Relaxed surfaces of NaCaPt6Ag2B2 (P6/mmm)

Miller indices refer to the conventional cell with roughly a = 5.5 Å, c = 7.6 Å. A slab's termination, or an adsorbate's site, needn't be the most stable one. Unless it was free, the lattice is the bulk crystal's, which may come from another functional.

A (0001) slab (4 Ag, 4 B, 2 Ca, 2 Na and 12 Pt atoms), relaxed in r2SCAN with the first 9 atoms held:
24
Lattice="5.5082 0 0 -2.7541 4.7702 0 0 0 27.8824" pbc="T T F"
Na 0 0 12.779
Ag 2.754 1.59 12.779
Ag 0 3.18 12.779
Pt 2.754 0 15.104
Pt -1.377 2.385 15.104
Pt 1.377 2.385 15.104
Ca 0 0 16.576
B 2.754 1.59 16.576
B 0 3.18 16.576
Pt 2.754 0 7.512
Pt -1.377 2.385 7.512
Pt 1.377 2.385 7.512
Ca 0 0 8.887
B 2.754 1.59 8.953
B 0 3.18 8.953
Pt 2.754 0 10.477
Pt -1.377 2.385 10.477
Pt 1.377 2.385 10.477
Pt 2.754 0 18.049
Pt -1.377 2.385 18.049
Pt 1.377 2.385 18.049
Na 0 0 19.88
Ag 2.754 1.59 20.375
Ag 0 3.18 20.375

A (0001) slab (8 Ag, 8 B, 4 Ca, 4 Na and 24 Pt atoms), relaxed in r2SCAN with the first 18 atoms held:
48
Lattice="5.5082 0 0 0 9.5404 0 0 0 30.2073" pbc="T T F"
Pt 2.754 0 12.779
Pt 1.377 2.385 12.779
Pt 4.131 2.385 12.779
Pt 0 4.77 12.779
Pt 1.377 7.155 12.779
Pt 4.131 7.155 12.779
Na 0 0 15.104
Ag 2.754 1.59 15.104
Ag 0 3.18 15.104
Na 2.754 4.77 15.104
Ag 0 6.36 15.104
Ag 2.754 7.95 15.104
Pt 2.754 0 17.429
Pt 1.377 2.385 17.429
Pt 4.131 2.385 17.429
Pt 0 4.77 17.429
Pt 1.377 7.155 17.429
Pt 4.131 7.155 17.429
Ag 2.754 7.565 7.546
Ag 0 6.517 7.562
Na 0 0.135 8.064
Pt 2.754 0.013 9.778
Pt 1.371 2.362 9.794
Pt 4.137 2.362 9.794
Pt 0 4.75 9.823
Pt 1.363 7.185 9.878
Pt 4.145 7.185 9.878
B 2.754 1.59 11.244
Ca 2.754 4.746 11.211
B 0 3.147 11.251
B 0 6.323 11.313
B 2.754 7.977 11.311
Ca 0 0.036 11.396
Ca 2.754 4.806 18.812
B 2.754 1.553 18.894
B 0 3.207 18.897
B 0 6.36 18.964
B 2.754 7.917 18.957
Ca 0 9.516 18.997
Pt 1.391 2.415 20.33
Pt 4.117 2.415 20.33
Pt 0 4.783 20.429
Pt 1.383 7.132 20.414
Pt 4.125 7.132 20.414
Pt 2.754 9.52 20.384
Na 2.754 4.906 22.143
Ag 2.754 1.747 22.645
Ag 0 2.795 22.661

A (10-10) slab (6 Ag, 6 B, 3 Ca, 3 Na and 18 Pt atoms), relaxed in r2SCAN with the first 12 atoms held:
36
Lattice="5.5082 0 0 0 7.5937 0 0 0 27.7406" pbc="T T F"
Ag 0 0 12.28
B 0 3.797 12.28
Pt 1.377 2.325 13.075
Pt 4.131 2.325 13.075
Pt 1.377 5.269 13.075
Pt 4.131 5.269 13.075
Ag 2.754 0 13.87
B 2.754 3.797 13.87
Na 0 0 15.46
Pt 2.754 2.325 15.46
Ca 0 3.797 15.46
Pt 2.754 5.269 15.46
Ag 2.754 0 7.774
B 2.754 3.797 7.828
Pt 1.395 2.344 8.352
Pt 4.113 2.344 8.352
Pt 1.395 5.249 8.352
Pt 4.113 5.249 8.352
Ag 0 0 8.981
B 0 3.797 9.067
Na 2.754 0 10.719
Pt 0 2.313 10.707
Ca 2.754 3.797 10.709
Pt 0 5.281 10.707
Ag 2.754 0 16.981
B 2.754 3.797 17.066
Pt 1.378 2.303 17.835
Pt 4.13 2.303 17.835
Pt 1.378 5.29 17.835
Pt 4.13 5.29 17.835
B 0 3.797 18.696
Ag 0 0 18.752
Na 2.754 0 19.943
Ca 2.754 3.797 20.137
Pt 0 2.406 20.228
Pt 0 5.188 20.228

A (10-12) slab (8 Ag, 8 B, 4 Ca, 4 Na and 24 Pt atoms), relaxed in r2SCAN:
48
Lattice="5.5082 0 0 0 12.1936 0 0 0 26.2354" pbc="T T F"
Pt 2.754 1.649 7.611
B 2.754 3.661 7.835
Ag 0 9.614 7.764
Pt 1.326 5.023 8.443
Pt 4.182 5.023 8.443
Ca 0 2.372 8.568
Na 2.754 8.69 9.007
Pt 1.387 11.735 8.976
Pt 4.121 11.735 8.976
Ag 0 7.222 9.523
B 2.754 1.087 9.617
Pt 2.754 3.308 9.971
Pt 0 9.88 10.482
B 0 12.068 10.584
Ag 2.754 6.001 10.653
Pt 1.368 1.414 11.274
Pt 4.14 1.414 11.274
Na 0 4.667 11.492
Ca 2.754 10.887 11.674
Pt 1.376 8.031 11.969
Pt 4.132 8.031 11.969
B 0 9.584 12.63
Ag 2.754 3.445 12.704
Pt 0 11.734 12.736
Ag 0 2.281 13.531
Pt 2.754 6.186 13.499
B 2.754 8.335 13.606
Pt 1.378 9.888 14.267
Pt 4.13 9.888 14.267
Ca 0 7.033 14.561
Na 2.754 1.059 14.744
Pt 1.386 4.312 14.962
Pt 4.122 4.312 14.962
Ag 0 11.918 15.583
B 2.754 5.851 15.651
Pt 2.754 8.039 15.753
Pt 0 2.418 16.264
B 0 4.639 16.618
Ag 2.754 10.697 16.712
Na 0 9.229 17.228
Pt 1.367 6.185 17.26
Pt 4.141 6.185 17.26
Ca 2.754 3.354 17.667
Pt 1.428 0.703 17.792
Pt 4.08 0.703 17.792
B 0 2.065 18.401
Ag 2.754 8.306 18.472
Pt 0 4.077 18.625

A (10-13) slab (10 Ag, 10 B, 5 Ca, 5 Na and 30 Pt atoms), relaxed in r2SCAN with the first 24 atoms held:
60
Lattice="5.5082 0 0 2.7541 16.2006 0 0 0 27.1273" pbc="T T F"
Pt 4.131 10.97 11.427
Pt 6.885 10.97 11.427
Ca 5.508 13.767 11.609
Pt 1.377 0.363 11.791
Pt 4.131 0.363 11.791
Ag 2.754 4.964 11.982
B 2.754 12.362 12.355
Pt 5.508 8.863 12.545
Na 5.508 3.559 12.727
Pt 2.754 14.456 12.909
B 5.508 10.957 13.1
Ag 2.754 2.155 13.472
Pt 1.377 6.756 13.663
Pt 4.131 6.756 13.663
Ca 2.754 9.553 13.845
Pt 4.131 12.35 14.027
Pt 6.885 12.35 14.027
Ag 5.508 0.75 14.218
B 5.508 8.148 14.59
Pt 2.754 4.649 14.781
Na 5.508 15.546 14.963
Pt 5.508 10.243 15.145
B 2.754 6.744 15.336
Ag 2.754 14.142 15.708
Ag 2.754 13.331 7.596
Pt 2.754 1.293 8.206
Na 5.508 12.292 8.694
B 2.754 3.24 8.773
Ag 2.754 10.573 9.017
Pt 4.142 15.185 9.168
Pt 6.875 15.185 9.168
Ca 5.508 1.831 9.315
Pt 1.328 4.462 9.623
Pt 4.18 4.462 9.623
Ag 5.508 9.167 9.75
B 2.754 0.369 10.087
Pt 2.754 13.09 10.313
Pt 2.754 2.469 10.8
Na 2.754 7.814 10.801
B 2.754 15.203 10.831
Ag 5.508 6.411 11.12
Pt 1.381 2.574 15.864
Pt 4.127 2.574 15.864
Ca 5.508 5.374 16.2
Pt 4.125 8.155 16.258
Pt 6.892 8.155 16.258
Ag 5.508 12.723 16.566
Pt 5.508 0.478 16.871
B 2.754 3.974 16.882
Na 2.754 11.204 16.857
Pt 2.754 6.055 17.394
B 5.508 2.597 17.582
Ag 5.508 10.008 17.859
Pt 4.184 14.693 18.049
Pt 6.833 14.693 18.049
Ca 2.754 1.155 18.334
Pt 1.375 3.948 18.525
Pt 4.133 3.948 18.525
B 2.754 15.91 18.896
Pt 5.508 1.655 19.461
